Relaxed structures from a DFT study of these cases:
- HfCl4 adsorbed on a full inhibitor layer of ethanol (bound by EtOH → C2H5O* + ½ H2; 6.7 per nm²) on bare TiN(100)
- the reaction HfCl4 → HfCl3* + Cl* at a full inhibitor layer of ethanol (bound by EtOH → C2H5O* + ½ H2; 6.7 per nm²) on bare TiN(100)
- the reaction [C2H5O]* + HfCl4 → Cl* + [C2H5O]HfCl3 at a full inhibitor layer of ethanol (bound by EtOH → C2H5O* + ½ H2; 6.7 per nm²) on bare TiN(100)
- HfCl4 adsorbed on a full inhibitor layer of ethanol (bound by EtOH → C2H5O* + ½ H2; 6.7 per nm²), less one molecule per cell, on bare TiN(100)
- the reaction HfCl4 → HfCl3* + Cl* at a full inhibitor layer of ethanol (bound by EtOH → C2H5O* + ½ H2; 6.7 per nm²), less one molecule per cell, on bare TiN(100)
- the reaction HfCl4 → HfCl4* (between the inhibitors) at a full inhibitor layer of ethanol (bound by EtOH → C2H5O* + ½ H2; 6.7 per nm²), less one molecule per cell, on bare TiN(100)
- the reaction [C2H5O]* + HfCl4 → Cl* + [C2H5O]HfCl3 at a full inhibitor layer of ethanol (bound by EtOH → C2H5O* + ½ H2; 6.7 per nm²), less one molecule per cell, on bare TiN(100)

They can include metastable forms and reference structures, such as a clean host or a free molecule. Learned potentials proposed many of the starting structures, and made any amorphous part.

A slab (C24Cl4H60HfN80O12Ti80), relaxed in r2SCAN+rVV10 with the first 80 atoms held:
261
Lattice="13.3585 0 0 0 13.3585 0 0 0 30" pbc="T T F"
N 0 0 6
N 6.679 0 6
Ti 4.676 0.668 6
Ti 11.355 0.668 6
N 2.672 1.336 6
N 9.351 1.336 6
Ti 0.668 2.004 6
Ti 7.347 2.004 6
N 5.343 2.672 6
N 12.023 2.672 6
Ti 3.34 3.34 6
Ti 10.019 3.34 6
N 1.336 4.008 6
N 8.015 4.008 6
Ti 6.011 4.676 6
Ti 12.691 4.676 6
N 4.008 5.343 6
N 10.687 5.343 6
Ti 2.004 6.011 6
Ti 8.683 6.011 6
N 0 6.679 6
N 6.679 6.679 6
Ti 4.676 7.347 6
Ti 11.355 7.347 6
N 2.672 8.015 6
N 9.351 8.015 6
Ti 0.668 8.683 6
Ti 7.347 8.683 6
N 5.343 9.351 6
N 12.023 9.351 6
Ti 3.34 10.019 6
Ti 10.019 10.019 6
N 1.336 10.687 6
N 8.015 10.687 6
Ti 6.011 11.355 6
Ti 12.691 11.355 6
N 4.008 12.023 6
N 10.687 12.023 6
Ti 2.004 12.691 6
Ti 8.683 12.691 6
Ti 0 0 8.112
Ti 6.679 0 8.112
N 4.676 0.668 8.112
N 11.355 0.668 8.112
Ti 2.672 1.336 8.112
Ti 9.351 1.336 8.112
N 0.668 2.004 8.112
N 7.347 2.004 8.112
Ti 5.343 2.672 8.112
Ti 12.023 2.672 8.112
N 3.34 3.34 8.112
N 10.019 3.34 8.112
Ti 1.336 4.008 8.112
Ti 8.015 4.008 8.112
N 6.011 4.676 8.112
N 12.691 4.676 8.112
Ti 4.008 5.343 8.112
Ti 10.687 5.343 8.112
N 2.004 6.011 8.112
N 8.683 6.011 8.112
Ti 0 6.679 8.112
Ti 6.679 6.679 8.112
N 4.676 7.347 8.112
N 11.355 7.347 8.112
Ti 2.672 8.015 8.112
Ti 9.351 8.015 8.112
N 0.668 8.683 8.112
N 7.347 8.683 8.112
Ti 5.343 9.351 8.112
Ti 12.023 9.351 8.112
N 3.34 10.019 8.112
N 10.019 10.019 8.112
Ti 1.336 10.687 8.112
Ti 8.015 10.687 8.112
N 6.011 11.355 8.112
N 12.691 11.355 8.112
Ti 4.008 12.023 8.112
Ti 10.687 12.023 8.112
N 2.004 12.691 8.112
N 8.683 12.691 8.112
Ti 4.651 0.647 10.214
Ti 11.323 0.69 10.224
N 2.669 1.338 10.248
Ti 0.677 2.003 10.214
Ti 7.376 2.009 10.227
N 5.351 2.673 10.236
Ti 3.337 3.331 10.219
Ti 10.012 3.358 10.249
N 1.327 4.019 10.231
Ti 6.013 4.714 10.225
Ti 12.64 4.655 10.212
Ti 2.05 6.029 10.21
Ti 8.685 5.976 10.236
N 0.003 6.673 10.227
Ti 4.676 7.334 10.244
Ti 11.339 7.359 10.221
N 9.344 8.017 10.242
Ti 0.672 8.693 10.212
Ti 7.333 8.663 10.235
N 5.351 9.347 10.243
Ti 3.364 9.996 10.225
Ti 10.027 10.044 10.222
N 1.34 10.698 10.235
Ti 12.651 11.335 10.207
Ti 2.049 12.707 10.226
Ti 8.698 12.684 10.221
N -0.001 13.351 10.234
N 6.68 0.004 10.261
N 9.347 1.343 10.266
N 12.017 2.671 10.262
N 8.008 4.006 10.264
N 4.011 5.337 10.265
N 10.68 5.35 10.266
N 6.683 6.678 10.265
N 2.677 8.015 10.256
N 12.024 9.348 10.255
N 8.012 10.684 10.266
Ti 6.013 11.363 10.274
N 4.017 12.008 10.272
N 10.688 12.031 10.261
Ti 0.013 0.011 12.198
Ti 5.327 2.664 12.207
Ti 1.336 3.991 12.204
Ti 13.356 6.698 12.183
Ti 9.353 8.029 12.241
Ti 1.352 10.674 12.208
N 4.647 0.675 12.272
N 11.373 0.676 12.282
N 0.676 2.001 12.287
N 7.326 2.008 12.298
N 3.33 3.325 12.298
N 10.018 3.363 12.301
N 5.995 4.659 12.301
N 12.698 4.698 12.284
N 1.98 6.002 12.306
N 8.692 6.019 12.306
N 4.669 7.322 12.301
N 11.366 7.356 12.299
N 0.676 8.682 12.286
N 7.36 8.668 12.281
Ti 5.349 9.336 12.32
N 3.33 10.01 12.3
N 10.031 10.027 12.312
N 12.725 11.36 12.297
N 1.992 12.693 12.339
N 8.684 12.69 12.29
Ti 6.672 0.004 12.362
Ti 9.343 1.33 12.446
Ti 8.029 10.699 12.39
N 6.022 11.356 12.439
Ti 4.011 12.027 12.44
Ti 12.021 2.681 12.544
Ti 12.047 9.352 12.54
Ti 2.667 1.335 12.567
Ti 7.991 3.991 12.62
Ti 3.991 5.331 12.576
Ti 10.693 5.371 12.617
Ti 6.692 6.664 12.602
Ti 2.664 8.006 12.564
Ti 10.702 12.016 12.555
O 12.142 2.723 14.323
H 9.966 8.617 14.277
O 10.938 12.123 14.342
O 6.327 0.056 14.37
O 2.562 1.369 14.396
H 5.097 1.676 14.36
O 7.934 3.974 14.399
O 3.918 5.112 14.377
O 10.819 5.569 14.413
O 6.738 6.664 14.385
O 2.543 7.938 14.356
O 12.192 9.317 14.352
O 7.902 10.684 14.414
H 2.084 11.508 14.431
O 4.092 11.863 14.541
H 0.35 4.827 14.559
H 8.263 8.032 14.65
Cl 9.322 1.324 14.704
Cl 5.362 9.217 14.726
H 11.7 0.59 14.845
H 0.598 1.304 14.947
H 1.339 3.396 14.935
H 3.053 10.11 14.917
H 12.85 12.6 14.858
C 5.918 1.282 14.983
H 6.766 1.967 14.96
C 9.125 8.609 14.98
H 3.554 3.218 15.057
H 0.736 9.44 15.09
C 2.931 11.183 15.06
C 11.816 12.897 15.117
H 11.426 7.373 15.151
Hf 6.201 11.552 15.244
C 1.57 0.938 15.296
H 5.204 3.807 15.268
C 0.529 4.039 15.292
C 4.146 4.099 15.328
H 2.226 6.179 15.299
H 0.864 7.313 15.33
C 13.077 9.766 15.342
H 13.078 10.857 15.337
H 1.522 13.207 15.264
H 12.52 6.044 15.441
C 11.46 6.316 15.421
C 1.959 7.23 15.413
C 8.756 10.016 15.371
C 12.609 3.256 15.517
H 9.635 10.645 15.513
H 9.578 3.861 15.577
C 8.546 4.211 15.644
H 5.127 6.73 15.601
C 6.176 6.435 15.652
H 8.571 5.294 15.774
H 6.214 5.36 15.817
H 11.834 3.9 15.932
H 9.523 8.109 15.861
H 12.769 2.444 16.238
H 0.858 4.52 16.214
H 8.221 9.98 16.325
H 4.65 0.272 16.393
C 5.352 1.109 16.375
C 2.556 11.477 16.51
H 4.785 1.999 16.637
H 1.468 11.527 16.607
C 11.571 12.728 16.601
C 1.816 1.388 16.725
H 6.813 8.223 16.719
C 12.685 9.266 16.72
H 1.786 2.472 16.825
H 7.967 2.453 16.768
C 7.864 3.536 16.818
C 3.815 4.524 16.75
C 10.895 6.11 16.819
C 6.848 7.14 16.813
H 3.513 7.745 16.815
C 2.424 7.759 16.754
H 12.883 8.2 16.829
H 2.959 12.428 16.845
Cl 7.878 12.568 16.759
H 10.566 13.07 16.844
H 6.804 3.786 16.891
H 2.761 4.778 16.854
H 9.871 6.466 16.908
H 7.881 6.822 16.95
H 2.096 8.786 16.907
H 11.622 9.442 16.898
H 11.664 11.688 16.912
H 6.122 0.943 17.121
H 2.782 1.05 17.089
H 10.906 5.065 17.128
H 4.396 5.385 17.073
H 2.931 10.716 17.185
H 12.295 13.321 17.166
H 1.049 0.963 17.377
H 4.022 3.704 17.44
Cl 5.435 10.78 17.41
H 11.502 6.673 17.53
H 13.253 9.792 17.49
H 2.02 7.148 17.566
H 8.346 3.88 17.738
H 6.304 6.875 17.724

A slab (C24Cl4H60HfN80O12Ti80), relaxed in r2SCAN+rVV10 with the first 80 atoms held:
261
Lattice="13.3585 0 0 0 13.3585 0 0 0 30" pbc="T T F"
N 0 0 6
N 6.679 0 6
Ti 4.676 0.668 6
Ti 11.355 0.668 6
N 2.672 1.336 6
N 9.351 1.336 6
Ti 0.668 2.004 6
Ti 7.347 2.004 6
N 5.343 2.672 6
N 12.023 2.672 6
Ti 3.34 3.34 6
Ti 10.019 3.34 6
N 1.336 4.008 6
N 8.015 4.008 6
Ti 6.011 4.676 6
Ti 12.691 4.676 6
N 4.008 5.343 6
N 10.687 5.343 6
Ti 2.004 6.011 6
Ti 8.683 6.011 6
N 0 6.679 6
N 6.679 6.679 6
Ti 4.676 7.347 6
Ti 11.355 7.347 6
N 2.672 8.015 6
N 9.351 8.015 6
Ti 0.668 8.683 6
Ti 7.347 8.683 6
N 5.343 9.351 6
N 12.023 9.351 6
Ti 3.34 10.019 6
Ti 10.019 10.019 6
N 1.336 10.687 6
N 8.015 10.687 6
Ti 6.011 11.355 6
Ti 12.691 11.355 6
N 4.008 12.023 6
N 10.687 12.023 6
Ti 2.004 12.691 6
Ti 8.683 12.691 6
Ti 0 0 8.112
Ti 6.679 0 8.112
N 4.676 0.668 8.112
N 11.355 0.668 8.112
Ti 2.672 1.336 8.112
Ti 9.351 1.336 8.112
N 0.668 2.004 8.112
N 7.347 2.004 8.112
Ti 5.343 2.672 8.112
Ti 12.023 2.672 8.112
N 3.34 3.34 8.112
N 10.019 3.34 8.112
Ti 1.336 4.008 8.112
Ti 8.015 4.008 8.112
N 6.011 4.676 8.112
N 12.691 4.676 8.112
Ti 4.008 5.343 8.112
Ti 10.687 5.343 8.112
N 2.004 6.011 8.112
N 8.683 6.011 8.112
Ti 0 6.679 8.112
Ti 6.679 6.679 8.112
N 4.676 7.347 8.112
N 11.355 7.347 8.112
Ti 2.672 8.015 8.112
Ti 9.351 8.015 8.112
N 0.668 8.683 8.112
N 7.347 8.683 8.112
Ti 5.343 9.351 8.112
Ti 12.023 9.351 8.112
N 3.34 10.019 8.112
N 10.019 10.019 8.112
Ti 1.336 10.687 8.112
Ti 8.015 10.687 8.112
N 6.011 11.355 8.112
N 12.691 11.355 8.112
Ti 4.008 12.023 8.112
Ti 10.687 12.023 8.112
N 2.004 12.691 8.112
N 8.683 12.691 8.112
Ti 4.661 0.635 10.224
N 9.358 1.334 10.247
Ti 0.683 1.986 10.242
Ti 7.349 2.002 10.225
N 5.344 2.671 10.245
Ti 3.333 3.329 10.231
Ti 10.021 3.367 10.223
N 1.333 4.013 10.225
Ti 12.668 4.65 10.23
Ti 6.018 4.709 10.221
Ti 2.043 6.032 10.214
Ti 8.666 5.974 10.214
N 0.003 6.671 10.224
Ti 4.665 7.317 10.215
Ti 11.348 7.36 10.211
N 9.346 8.015 10.238
Ti 0.662 8.687 10.214
Ti 7.346 8.683 10.217
N 5.344 9.351 10.235
N 12.02 9.351 10.246
Ti 3.34 10.016 10.217
Ti 10.033 10.049 10.215
N 1.331 10.701 10.244
Ti 12.661 11.346 10.233
Ti 6.023 11.392 10.208
Ti 2.024 12.724 10.24
Ti 8.68 12.658 10.22
N 6.683 0.008 10.255
Ti 11.372 0.666 10.251
N 2.678 1.337 10.263
N 12.025 2.663 10.288
N 8.012 4 10.262
N 4.011 5.334 10.263
N 10.683 5.349 10.261
N 6.678 6.685 10.259
N 2.671 8.022 10.252
N 8.015 10.681 10.257
N 4.006 12.016 10.264
N 10.688 12.03 10.266
N 0.005 13.35 10.257
Ti 9.363 1.341 12.216
Ti 5.342 2.673 12.211
Ti 1.349 3.98 12.225
Ti 13.351 6.689 12.189
Ti 9.347 8.027 12.204
Ti 5.342 9.342 12.198
Ti 1.328 10.678 12.213
Ti 13.354 0.042 12.329
N 4.683 0.666 12.312
N 11.348 0.681 12.346
N 0.691 2.009 12.326
N 7.35 2.004 12.299
N 3.347 3.328 12.306
N 10.031 3.327 12.329
N 6.011 4.665 12.312
N 12.699 4.687 12.326
N 1.991 6.021 12.3
N 8.666 6.029 12.29
N 4.668 7.364 12.296
N 11.356 7.364 12.282
N 0.659 8.685 12.291
N 7.343 8.684 12.286
N 3.332 10.001 12.293
N 10.017 9.995 12.302
N 6.013 11.348 12.26
N 12.698 11.337 12.323
N 2.011 12.68 12.332
N 8.683 12.698 12.279
Ti 12.041 2.689 12.419
Ti 10.684 5.347 12.485
Ti 3.994 5.355 12.539
Ti 10.688 12.004 12.546
Ti 6.693 13.354 12.547
Ti 2.702 1.327 12.643
Ti 8.006 4.005 12.583
Ti 6.693 6.686 12.557
Ti 2.658 8.028 12.564
Ti 12.02 9.326 12.595
Ti 7.988 10.681 12.57
Ti 4.02 11.986 12.571
H 1.356 4.811 14.216
O 10.638 5.567 14.295
O 7.856 10.681 14.329
O 4.041 11.7 14.348
O 10.575 12.08 14.343
O 6.703 0.137 14.352
O 2.8 1.366 14.446
O 8.058 3.96 14.368
O 3.982 5.255 14.352
O 6.624 6.87 14.374
O 2.527 8.025 14.367
O 12.11 9.285 14.403
O 12.361 2.775 14.679
H 12.381 4.851 14.714
H 1.521 3.112 14.799
H 10.376 7.534 14.762
Cl 13.318 0.066 14.866
H 5.949 8.745 14.857
H 6.918 2.077 14.951
C 1.056 4.087 14.987
H 4.775 7.431 15.037
H 10.406 0.595 15.141
H 5.3 1.414 15.088
H 4.59 3.461 15.11
H 3.652 9.833 15.062
H 0.557 9.909 15.135
H 8.923 12.988 15.109
C 6.36 1.179 15.229
C 12.908 4.011 15.156
H 5.75 4.796 15.249
H 9.026 6.439 15.18
C 10.12 6.538 15.16
C 5.827 7.694 15.188
C 4.69 4.535 15.331
H 0.782 7.428 15.258
H 12.579 11.066 15.276
C 10.004 12.934 15.294
H 2.188 6.348 15.438
C 1.873 7.391 15.432
C 12.842 10.012 15.368
C 3.515 10.876 15.359
H 2.429 11.046 15.424
H 3.989 0.081 15.473
C 8.717 3.568 15.544
H 9.75 3.919 15.491
C 3.095 0.672 15.645
H 8.758 2.472 15.584
H 8.636 8.505 15.6
H 9.867 9.767 15.605
C 7.848 10.474 15.704
H 2.279 13.33 15.84
H 1.523 4.487 15.884
C 8.915 9.46 16.039
H 6.861 10.11 16.008
H 12.643 4.128 16.23
H 8.002 11.431 16.21
Hf 12.817 1.895 16.548
H 11.792 6.541 16.523
C 10.709 6.406 16.552
H 5.241 11.126 16.621
C 6.634 0.79 16.668
H 4.196 2.179 16.736
C 4.168 4.825 16.727
H 7.936 5.203 16.703
C 6.196 7.574 16.655
C 4.155 11.122 16.713
C 10.306 12.455 16.701
H 7.698 0.595 16.816
C 3.292 1.583 16.83
H 6.988 3.72 16.822
C 8.001 4.116 16.762
H 7.231 7.85 16.84
C 2.215 8.024 16.765
H 1.888 9.061 16.818
C 12.573 9.534 16.779
H 10.01 11.418 16.819
H 3.187 4.388 16.904
H 4.098 5.898 16.892
H 3.294 7.993 16.926
H 12.863 8.494 16.919
H 11.37 12.515 16.921
H 6.075 13.251 16.935
H 2.458 2.263 16.977
H 10.495 5.425 16.98
H 6.057 6.552 17
H 11.515 9.63 17.021
H 9.026 9.331 17.119
H 10.296 7.168 17.215
H 3.844 12.067 17.157
H 5.559 8.228 17.256
H 6.343 1.59 17.351
H 3.87 10.326 17.403
H 9.774 13.05 17.442
Cl 10.747 2.208 17.541
H 4.844 4.412 17.48
H 13.135 10.153 17.483
H 1.736 7.469 17.575
H 3.369 0.98 17.738
H 8.531 3.844 17.675
Cl 0.185 0.097 17.961
Cl 0.586 3.337 18.115

A slab (C22ClH55N80O11Ti80), relaxed in r2SCAN+rVV10 with the first 80 atoms held:
249
Lattice="13.3585 0 0 0 13.3585 0 0 0 30" pbc="T T F"
N 0 0 6
N 6.679 0 6
Ti 4.676 0.668 6
Ti 11.355 0.668 6
N 2.672 1.336 6
N 9.351 1.336 6
Ti 0.668 2.004 6
Ti 7.347 2.004 6
N 5.343 2.672 6
N 12.023 2.672 6
Ti 3.34 3.34 6
Ti 10.019 3.34 6
N 1.336 4.008 6
N 8.015 4.008 6
Ti 6.011 4.676 6
Ti 12.691 4.676 6
N 4.008 5.343 6
N 10.687 5.343 6
Ti 2.004 6.011 6
Ti 8.683 6.011 6
N 0 6.679 6
N 6.679 6.679 6
Ti 4.676 7.347 6
Ti 11.355 7.347 6
N 2.672 8.015 6
N 9.351 8.015 6
Ti 0.668 8.683 6
Ti 7.347 8.683 6
N 5.343 9.351 6
N 12.023 9.351 6
Ti 3.34 10.019 6
Ti 10.019 10.019 6
N 1.336 10.687 6
N 8.015 10.687 6
Ti 6.011 11.355 6
Ti 12.691 11.355 6
N 4.008 12.023 6
N 10.687 12.023 6
Ti 2.004 12.691 6
Ti 8.683 12.691 6
Ti 0 0 8.112
Ti 6.679 0 8.112
N 4.676 0.668 8.112
N 11.355 0.668 8.112
Ti 2.672 1.336 8.112
Ti 9.351 1.336 8.112
N 0.668 2.004 8.112
N 7.347 2.004 8.112
Ti 5.343 2.672 8.112
Ti 12.023 2.672 8.112
N 3.34 3.34 8.112
N 10.019 3.34 8.112
Ti 1.336 4.008 8.112
Ti 8.015 4.008 8.112
N 6.011 4.676 8.112
N 12.691 4.676 8.112
Ti 4.008 5.343 8.112
Ti 10.687 5.343 8.112
N 2.004 6.011 8.112
N 8.683 6.011 8.112
Ti 0 6.679 8.112
Ti 6.679 6.679 8.112
N 4.676 7.347 8.112
N 11.355 7.347 8.112
Ti 2.672 8.015 8.112
Ti 9.351 8.015 8.112
N 0.668 8.683 8.112
N 7.347 8.683 8.112
Ti 5.343 9.351 8.112
Ti 12.023 9.351 8.112
N 3.34 10.019 8.112
N 10.019 10.019 8.112
Ti 1.336 10.687 8.112
Ti 8.015 10.687 8.112
N 6.011 11.355 8.112
N 12.691 11.355 8.112
Ti 4.008 12.023 8.112
Ti 10.687 12.023 8.112
N 2.004 12.691 8.112
N 8.683 12.691 8.112
Ti 4.66 0.635 10.219
Ti 11.362 0.627 10.219
N 9.355 1.334 10.242
Ti 0.7 1.967 10.21
Ti 7.345 2 10.224
N 5.346 2.673 10.244
N 12.022 2.662 10.24
Ti 3.344 3.339 10.226
Ti 9.999 3.382 10.206
N 1.333 4.012 10.238
Ti 6.029 4.714 10.222
Ti 12.672 4.683 10.217
Ti 2.043 6.039 10.213
Ti 8.679 5.977 10.22
N 0.007 6.676 10.231
Ti 4.665 7.319 10.218
Ti 11.349 7.349 10.221
N 9.349 8.016 10.243
Ti 0.659 8.681 10.224
Ti 7.345 8.682 10.22
N 5.343 9.352 10.24
Ti 3.339 10.016 10.224
Ti 10.033 10.05 10.219
N 1.331 10.695 10.247
Ti 12.668 11.349 10.232
Ti 6.022 11.39 10.212
Ti 2.018 12.715 10.233
Ti 8.669 12.655 10.219
N 6.68 0.008 10.257
N 2.683 1.337 10.264
N 8.009 4.002 10.263
N 4.014 5.337 10.263
N 10.686 5.349 10.262
N 6.682 6.687 10.262
N 2.672 8.023 10.258
N 12.02 9.348 10.253
N 8.013 10.678 10.261
N 4.006 12.016 10.259
N 10.682 12.021 10.267
N 0.004 13.348 10.266
Ti 9.352 1.34 12.206
Ti 5.347 2.674 12.21
Ti 12.027 2.681 12.208
Ti 1.344 3.99 12.217
Ti 13.354 6.676 12.211
Ti 9.352 8.019 12.21
Ti 5.335 9.348 12.207
Ti 1.334 10.677 12.219
N 4.682 0.678 12.306
N 11.343 0.682 12.294
N 0.669 2.019 12.295
N 7.35 2.004 12.303
N 3.347 3.344 12.294
N 10.037 3.321 12.325
N 6.022 4.668 12.313
N 12.707 4.664 12.335
N 1.992 6.008 12.324
N 8.684 6.023 12.311
N 4.671 7.366 12.302
N 11.355 7.352 12.31
N 0.663 8.683 12.304
N 7.345 8.684 12.284
N 3.334 10.009 12.315
N 10.018 9.998 12.314
N 6.004 11.349 12.278
N 12.694 11.341 12.319
N 2.004 12.683 12.31
N 8.672 12.702 12.284
Ti 13.351 0.028 12.415
Ti 3.997 5.355 12.537
Ti 10.68 12.008 12.55
Ti 6.694 0.001 12.564
Ti 2.685 1.345 12.606
Ti 8.014 4.003 12.575
Ti 10.709 5.332 12.557
Ti 6.699 6.687 12.561
Ti 2.666 8.025 12.573
Ti 12.017 9.332 12.594
Ti 7.988 10.671 12.585
Ti 4.023 12.019 12.564
O 7.888 10.645 14.346
O 6.652 0.116 14.37
O 2.706 1.482 14.39
O 8.066 3.903 14.378
O 4.038 5.247 14.358
O 10.738 5.464 14.364
O 6.656 6.869 14.367
O 2.54 7.985 14.384
O 12.125 9.344 14.404
O 3.946 11.908 14.363
O 10.545 12.183 14.354
Cl 13.271 0.185 14.757
H 10.529 0.828 14.76
H 0.506 2.945 14.843
H 1.954 4.022 14.813
H 10.541 7.42 14.93
H 6.009 8.738 14.918
H 4.583 3.382 14.986
H 0.66 9.777 15.044
H 8.979 13.323 14.984
H 6.245 1.977 15.106
H 2.819 10.376 15.099
H 12.847 11.111 15.138
H 2.053 11.99 15.132
C 10.067 13.252 15.127
H 4.906 0.804 15.168
H 5.819 4.643 15.159
H 1.97 6.216 15.22
H 4.856 7.411 15.16
H 0.714 7.478 15.166
C 5.915 7.682 15.239
C 5.987 0.924 15.307
H 8.55 2.148 15.304
H 9.796 3.415 15.342
C 4.747 4.438 15.26
C 10.283 6.413 15.294
C 1.788 7.29 15.343
C 12.977 10.036 15.294
C 2.994 11.445 15.29
C 8.716 3.229 15.421
C 1.407 3.254 15.375
H 9.187 6.34 15.364
C 2.297 2.044 15.603
H 10.033 10.191 15.742
C 7.946 10.638 15.736
H 8.996 8.769 15.83
H 6.997 10.252 16.131
H 8.041 11.671 16.084
H 1.75 1.284 16.17
H 3.189 2.317 16.18
C 9.12 9.794 16.181
H 1.096 3.704 16.322
C 10.937 6.194 16.643
H 12.022 6.28 16.552
C 10.405 13.106 16.599
C 6.384 0.564 16.725
C 4.291 4.668 16.69
C 6.407 7.538 16.667
C 2.173 7.729 16.741
C 12.697 9.682 16.74
C 3.475 11.643 16.712
H 11.484 13.023 16.728
C 8.193 3.685 16.77
H 3.226 4.473 16.806
H 7.428 7.899 16.777
H 7.456 0.705 16.884
H 7.134 3.445 16.874
H 8.313 4.763 16.88
H 3.233 7.539 16.913
H 12.784 8.608 16.912
H 1.99 8.795 16.879
H 4.405 11.097 16.885
H 3.649 12.702 16.914
H 6.136 12.881 16.931
H 10.704 5.201 17.031
H 4.477 5.698 16.99
H 6.39 6.489 16.965
H 11.697 10 17.031
H 9.929 12.226 17.034
H 10.057 0.629 17.145
H 5.766 8.104 17.349
H 9.206 9.78 17.272
H 5.846 1.193 17.438
H 4.838 4.012 17.372
H 10.59 6.94 17.362
H 0.056 10.196 17.386
H 2.724 11.278 17.417
H 1.597 7.179 17.49
H 8.739 3.188 17.576

A molecule (C2Cl3H5HfO), relaxed in r2SCAN+rVV10:
12
C2Cl3H5HfO
C 1.634 0.795 -0.429
C 0.178 0.929 -0.813
O -0.612 -0.005 -0.103
H 2.005 -0.201 -0.67
H 1.767 0.966 0.64
H 2.231 1.528 -0.973
H -0.201 1.929 -0.584
H 0.032 0.746 -1.881
Hf -1.501 -1.292 0.904
Cl -3.334 -0.292 1.928
Cl -2.177 -2.999 -0.522
Cl -0.023 -2.106 2.501
